Relaxed crystal structures

ZrPd5Si (P4/mmm), relaxed in r2SCAN:
{"group": "P4/mmm", "cell": {"a": 3.991, "c": 6.885}, "sites": [["Zr", "1a", 0, 0, 0], ["Pd", "1c", 0.5, 0.5, 0], ["Pd", "4i", 0, 0.5, 0.2916], ["Si", "1d", 0.5, 0.5, 0.5]]}

Pd5PtSi (P4/mmm), relaxed in r2SCAN:
{"group": "P4/mmm", "cell": {"a": 3.917, "c": 6.889}, "sites": [["Pt", "1a", 0, 0, 0], ["Pd", "1c", 0.5, 0.5, 0], ["Pd", "4i", 0, 0.5, 0.295], ["Si", "1d", 0.5, 0.5, 0.5]]}

Zr3Pd15Si2 (P4/mmm), relaxed in r2SCAN:
{"group": "P4/mmm", "cell": {"a": 3.977, "c": 20.341}, "sites": [["Zr", "1a", 0, 0, 0], ["Zr", "2g", 0, 0, 0.3436], ["Pd", "1c", 0.5, 0.5, 0], ["Pd", "2h", 0.5, 0.5, 0.3383], ["Pd", "4i", 0, 0.5, 0.0992], ["Pd", "4i", 0, 0.5, 0.2398], ["Pd", "4i", 0, 0.5, 0.4345], ["Si", "2h", 0.5, 0.5, 0.1711]]}

YPd6Si4 (P-6m2), relaxed in r2SCAN:
{"group": "P-6m2", "cell": {"a": 7.089, "c": 3.864}, "sites": [["Y", "1a", 0, 0, 0], ["Pd", "3j", 0.534, 0.466, 0], ["Pd", "3k", 0.198, 0.802, 0.5], ["Si", "1c", "1/3", "2/3", 0], ["Si", "3k", 0.8072, 0.1928, 0.5]]}

Pd4GaSi (Pnma), relaxed in r2SCAN:
{"group": "Pnma", "cell": {"a": 6.581, "b": 3.523, "c": 15.084}, "sites": [["Pd", "4c", 0.0074, 0.25, 0.0687], ["Pd", "4c", 0.0593, 0.25, 0.7872], ["Pd", "4c", 0.117, 0.25, 0.3486], ["Pd", "4c", 0.1382, 0.25, 0.5499], ["Ga", "4c", 0.2494, 0.25, 0.1917], ["Si", "4c", 0.2507, 0.25, 0.941]]}

Pd4GaSi (Pmc21), relaxed in r2SCAN:
{"group": "Pmc2_1", "cell": {"a": 3.879, "b": 7.568, "c": 5.916}, "sites": [["Pd", "2a", 0, 0.9255, 0.035], ["Pd", "2a", 0, 0.3034, 0.1591], ["Ga", "2a", 0, 0.3749, 0.7454], ["Pd", "2b", 0.5, 0.573, 0.9641], ["Pd", "2b", 0.5, 0.1721, 0.862], ["Si", "2b", 0.5, 0.1348, 0.2731]]}

ScPd6Si4 (P-6m2), relaxed in r2SCAN:
{"group": "P-6m2", "cell": {"a": 7.139, "c": 3.723}, "sites": [["Sc", "1a", 0, 0, 0], ["Pd", "3j", 0.5345, 0.4655, 0], ["Pd", "3k", 0.1954, 0.8046, 0.5], ["Si", "1c", "1/3", "2/3", 0], ["Si", "3k", 0.8125, 0.1875, 0.5]]}
